Relaxed structures from a DFT study of these cases:
- P in place of one Ru atom in the top plane of the stepped Ru(10-15) surface
- P in place of one Ru atom 0.8 Å below the stepped Ru(10-15) surface
- P in place of one Ru atom 2.3 Å below the stepped Ru(10-15) surface
- P in place of one Ru atom 3.9 Å below the stepped Ru(10-15) surface

They can include metastable forms, forms that only their symmetry keeps from distorting, and reference structures, such as a clean host or a free molecule. Many lattices were held, and may come from another functional. Learned potentials proposed many of the starting structures, and made any amorphous part.

A slab (1 P and 77 Ru atoms), relaxed in rev-vdW-DF2 with the first 21 atoms held:
78
Lattice="12.5576 0 0 -0.8766 8.0795 0 0 0 23.3" pbc="T T F"
Ru 1.042 0.113 5.5
Ru 0.75 2.806 5.5
Ru 0.458 5.499 5.5
Ru 6.737 2.093 5.634
Ru 6.444 4.787 5.634
Ru 6.152 7.48 5.634
Ru 11.262 1.222 6.303
Ru 10.97 3.915 6.303
Ru 10.678 6.608 6.303
Ru 4.691 0.509 6.437
Ru 4.399 3.202 6.437
Ru 4.107 5.895 6.437
Ru 8.925 2.331 7.106
Ru 8.632 5.024 7.106
Ru 8.34 7.717 7.106
Ru 2.354 1.618 7.24
Ru 2.061 4.311 7.24
Ru 1.769 7.004 7.24
Ru 6.879 0.746 7.909
Ru 6.587 3.439 7.909
Ru 6.295 6.133 7.909
Ru 0.293 0.031 7.947
Ru 0.003 2.724 7.947
Ru -0.29 5.417 7.946
Ru 4.537 1.85 8.664
Ru 4.239 4.547 8.658
Ru 3.952 7.246 8.664
Ru 10.531 1.144 8.796
Ru 10.239 3.837 8.795
Ru 9.946 6.529 8.794
Ru 2.498 0.271 9.497
Ru 2.205 2.964 9.496
Ru 1.911 5.657 9.496
Ru 8.196 2.255 9.612
Ru 7.902 4.946 9.618
Ru 7.612 7.638 9.613
Ru 0.144 1.377 10.253
Ru -0.141 4.073 10.254
Ru -0.437 6.764 10.253
Ru 6.139 0.666 10.44
Ru 5.854 3.35 10.412
Ru 5.559 6.064 10.411
Ru 10.375 2.486 11.097
Ru 10.08 5.183 11.096
Ru 9.791 7.88 11.095
Ru 3.794 1.774 11.237
Ru 3.505 4.467 11.235
Ru 3.21 7.159 11.236
Ru 8.342 0.907 11.901
Ru 8.046 3.597 11.908
Ru 7.753 6.295 11.906
Ru 1.759 0.19 12.033
Ru 1.459 2.886 12.021
Ru 1.168 5.575 12.023
Ru 5.722 4.71 12.636
Ru 6.003 2.021 12.697
Ru 5.42 7.394 12.697
Ru 11.987 1.303 12.812
Ru 11.695 3.997 12.808
Ru 11.398 6.694 12.812
Ru 3.933 0.426 13.55
Ru 3.625 3.123 13.528
Ru 3.337 5.804 13.526
Ru 9.609 2.412 13.663
Ru 9.324 5.101 13.657
Ru 9.028 7.79 13.662
Ru 1.56 1.53 14.24
Ru 1.258 4.226 14.232
Ru 0.97 6.918 14.241
Ru 7.555 0.821 14.372
Ru 7.337 3.499 14.358
Ru 7.041 6.239 14.36
P 5.092 4.641 14.939
Ru 11.857 2.655 14.957
Ru 11.564 5.344 14.959
Ru 11.282 8.043 14.96
Ru 5.325 1.902 15.134
Ru 4.733 7.366 15.134

A slab (1 P and 77 Ru atoms), relaxed in rev-vdW-DF2 with the first 21 atoms held:
78
Lattice="12.5576 0 0 -0.8766 8.0795 0 0 0 23.3" pbc="T T F"
Ru 1.042 0.113 5.5
Ru 0.75 2.806 5.5
Ru 0.458 5.499 5.5
Ru 6.737 2.093 5.634
Ru 6.444 4.787 5.634
Ru 6.152 7.48 5.634
Ru 11.262 1.222 6.303
Ru 10.97 3.915 6.303
Ru 10.678 6.608 6.303
Ru 4.691 0.509 6.437
Ru 4.399 3.202 6.437
Ru 4.107 5.895 6.437
Ru 8.925 2.331 7.106
Ru 8.632 5.024 7.106
Ru 8.34 7.717 7.106
Ru 2.354 1.618 7.24
Ru 2.061 4.311 7.24
Ru 1.769 7.004 7.24
Ru 6.879 0.746 7.909
Ru 6.587 3.439 7.909
Ru 6.295 6.133 7.909
Ru 0.292 0.031 7.954
Ru 0 2.724 7.955
Ru -0.291 5.416 7.954
Ru 4.528 1.854 8.655
Ru 4.239 4.548 8.659
Ru 3.947 7.239 8.658
Ru 10.533 1.142 8.796
Ru 10.241 3.838 8.796
Ru 9.945 6.53 8.802
Ru 2.493 0.271 9.494
Ru 2.201 2.96 9.497
Ru 1.915 5.656 9.501
Ru 8.193 2.252 9.612
Ru 7.897 4.944 9.602
Ru 7.605 7.639 9.603
Ru 0.146 1.376 10.267
Ru -0.147 4.071 10.267
Ru -0.436 6.765 10.261
Ru 6.138 0.676 10.405
Ru 5.847 3.351 10.404
Ru 5.554 6.052 10.419
Ru 10.377 2.491 11.092
Ru 10.074 5.184 11.104
Ru 9.78 7.871 11.103
Ru 3.499 4.462 11.232
Ru 3.207 7.162 11.232
Ru 3.794 1.772 11.25
Ru 8.345 0.906 11.883
Ru 8.051 3.599 11.882
Ru 7.733 6.29 11.903
Ru 1.759 0.188 12.02
Ru 1.467 2.882 12.023
Ru 1.174 5.577 12.021
Ru 5.715 4.696 12.644
Ru 5.42 7.412 12.643
Ru 6.005 2.015 12.689
Ru 11.969 1.292 12.838
Ru 11.678 4.004 12.841
Ru 11.398 6.688 12.836
Ru 3.358 5.813 13.525
Ru 3.945 0.421 13.566
Ru 9.644 2.411 13.647
Ru 3.647 3.125 13.569
Ru 9.337 5.09 13.652
Ru 9.041 7.803 13.657
Ru 1.57 1.532 14.231
Ru 1.282 4.228 14.231
Ru 1.006 6.915 14.234
Ru 7.576 0.896 14.349
Ru 7.295 3.453 14.35
P 7.096 6.221 14.275
Ru 11.897 2.657 14.982
Ru 11.619 5.357 14.988
Ru 11.329 8.039 14.985
Ru 5.333 1.938 15.131
Ru 5.157 4.686 15.071
Ru 4.888 7.295 15.071

A slab (1 P and 77 Ru atoms), relaxed in rev-vdW-DF2 with the first 21 atoms held:
78
Lattice="12.5576 0 0 -0.8766 8.0795 0 0 0 23.3" pbc="T T F"
Ru 1.042 0.113 5.5
Ru 0.75 2.806 5.5
Ru 0.458 5.499 5.5
Ru 6.737 2.093 5.634
Ru 6.444 4.787 5.634
Ru 6.152 7.48 5.634
Ru 11.262 1.222 6.303
Ru 10.97 3.915 6.303
Ru 10.678 6.608 6.303
Ru 4.691 0.509 6.437
Ru 4.399 3.202 6.437
Ru 4.107 5.895 6.437
Ru 8.925 2.331 7.106
Ru 8.632 5.024 7.106
Ru 8.34 7.717 7.106
Ru 2.354 1.618 7.24
Ru 2.061 4.311 7.24
Ru 1.769 7.004 7.24
Ru 6.879 0.746 7.909
Ru 6.587 3.439 7.909
Ru 6.295 6.133 7.909
Ru 0.286 0.031 7.947
Ru -0.005 2.72 7.947
Ru -0.291 5.416 7.944
Ru 4.536 1.853 8.659
Ru 4.244 4.547 8.658
Ru 3.952 7.242 8.66
Ru 10.53 1.142 8.823
Ru 10.235 3.826 8.792
Ru 9.942 6.54 8.792
Ru 2.495 0.27 9.488
Ru 2.201 2.964 9.489
Ru 1.913 5.657 9.488
Ru 8.197 2.251 9.62
Ru 7.89 4.942 9.604
Ru 7.615 7.643 9.62
Ru 0.149 1.377 10.248
Ru -0.144 4.074 10.229
Ru -0.435 6.76 10.229
Ru 6.147 0.666 10.432
Ru 5.847 3.359 10.423
Ru 5.546 6.049 10.422
Ru 10.39 2.473 11.135
Ru 10.056 5.18 11.067
Ru 9.801 7.893 11.133
Ru 3.788 1.771 11.231
Ru 3.498 4.457 11.229
Ru 3.202 7.167 11.229
Ru 8.335 0.906 11.907
Ru 8.042 3.595 11.899
Ru 7.745 6.289 11.896
Ru 1.756 0.163 12.013
Ru 1.458 2.906 12.015
Ru 1.167 5.574 12.007
P 12.068 1.314 12.724
Ru 5.993 2.012 12.693
Ru 5.707 4.707 12.692
Ru 5.414 7.394 12.689
Ru 11.686 4.07 12.775
Ru 11.411 6.614 12.775
Ru 3.91 0.421 13.538
Ru 3.618 3.117 13.539
Ru 3.332 5.806 13.53
Ru 9.342 5.102 13.612
Ru 9.551 2.424 13.713
Ru 8.975 7.759 13.709
Ru 1.61 1.535 14.198
Ru 1.262 4.244 14.226
Ru 0.974 6.893 14.225
Ru 7.54 0.816 14.369
Ru 7.262 3.5 14.361
Ru 6.97 6.214 14.361
Ru 12.073 0.019 14.78
Ru 11.79 2.575 14.783
Ru 11.575 5.345 14.969
Ru 5.301 1.936 15.115
Ru 5.013 4.626 15.109
Ru 4.716 7.318 15.107

A slab (1 P and 77 Ru atoms), relaxed in rev-vdW-DF2 with the first 21 atoms held:
78
Lattice="12.5576 0 0 -0.8766 8.0795 0 0 0 23.3" pbc="T T F"
Ru 1.042 0.113 5.5
Ru 0.75 2.806 5.5
Ru 0.458 5.499 5.5
Ru 6.737 2.093 5.634
Ru 6.444 4.787 5.634
Ru 6.152 7.48 5.634
Ru 11.262 1.222 6.303
Ru 10.97 3.915 6.303
Ru 10.678 6.608 6.303
Ru 4.691 0.509 6.437
Ru 4.399 3.202 6.437
Ru 4.107 5.895 6.437
Ru 8.925 2.331 7.106
Ru 8.632 5.024 7.106
Ru 8.34 7.717 7.106
Ru 2.354 1.618 7.24
Ru 2.061 4.311 7.24
Ru 1.769 7.004 7.24
Ru 6.879 0.746 7.909
Ru 6.587 3.439 7.909
Ru 6.295 6.133 7.909
Ru 0.293 0.03 7.947
Ru 0.002 2.728 7.948
Ru -0.29 5.413 7.949
Ru 4.536 1.851 8.645
Ru 4.234 4.547 8.642
Ru 3.951 7.245 8.645
Ru 10.52 1.143 8.796
Ru 10.237 3.837 8.798
Ru 9.943 6.53 8.795
Ru 2.482 0.271 9.484
Ru 2.215 2.984 9.505
Ru 1.926 5.639 9.508
Ru 8.175 2.263 9.624
Ru 7.897 4.944 9.616
Ru 7.597 7.625 9.624
Ru 0.139 1.374 10.249
Ru -0.439 6.766 10.247
Ru -0.147 4.07 10.251
Ru 6.143 0.666 10.427
Ru 5.842 3.351 10.426
Ru 5.545 6.058 10.425
Ru 10.366 2.488 11.092
Ru 10.078 5.18 11.093
Ru 9.787 7.875 11.095
Ru 3.811 1.721 11.217
P 3.468 4.464 11.226
Ru 3.213 7.223 11.215
Ru 8.341 0.904 11.911
Ru 8.052 3.602 11.903
Ru 7.758 6.288 11.899
Ru 1.747 0.19 12.011
Ru 1.441 2.885 12.026
Ru 1.147 5.57 12.026
Ru 6.014 2.01 12.698
Ru 5.701 4.704 12.701
Ru 5.428 7.406 12.696
Ru 11.998 1.314 12.81
Ru 11.688 3.994 12.831
Ru 11.415 6.68 12.813
Ru 3.918 0.424 13.533
Ru 3.648 3.138 13.479
Ru 3.361 5.792 13.467
Ru 9.629 2.403 13.646
Ru 9.335 5.105 13.648
Ru 9.05 7.796 13.647
Ru 1.571 1.538 14.232
Ru 1.267 4.225 14.247
Ru 0.988 6.91 14.232
Ru 7.537 0.817 14.377
Ru 7.275 3.521 14.359
Ru 6.983 6.2 14.358
Ru 11.886 2.648 14.976
Ru 11.592 5.354 14.975
Ru 11.293 8.04 14.959
Ru 5.296 1.939 15.1
Ru 5.024 4.632 15.1
Ru 4.712 7.314 15.097
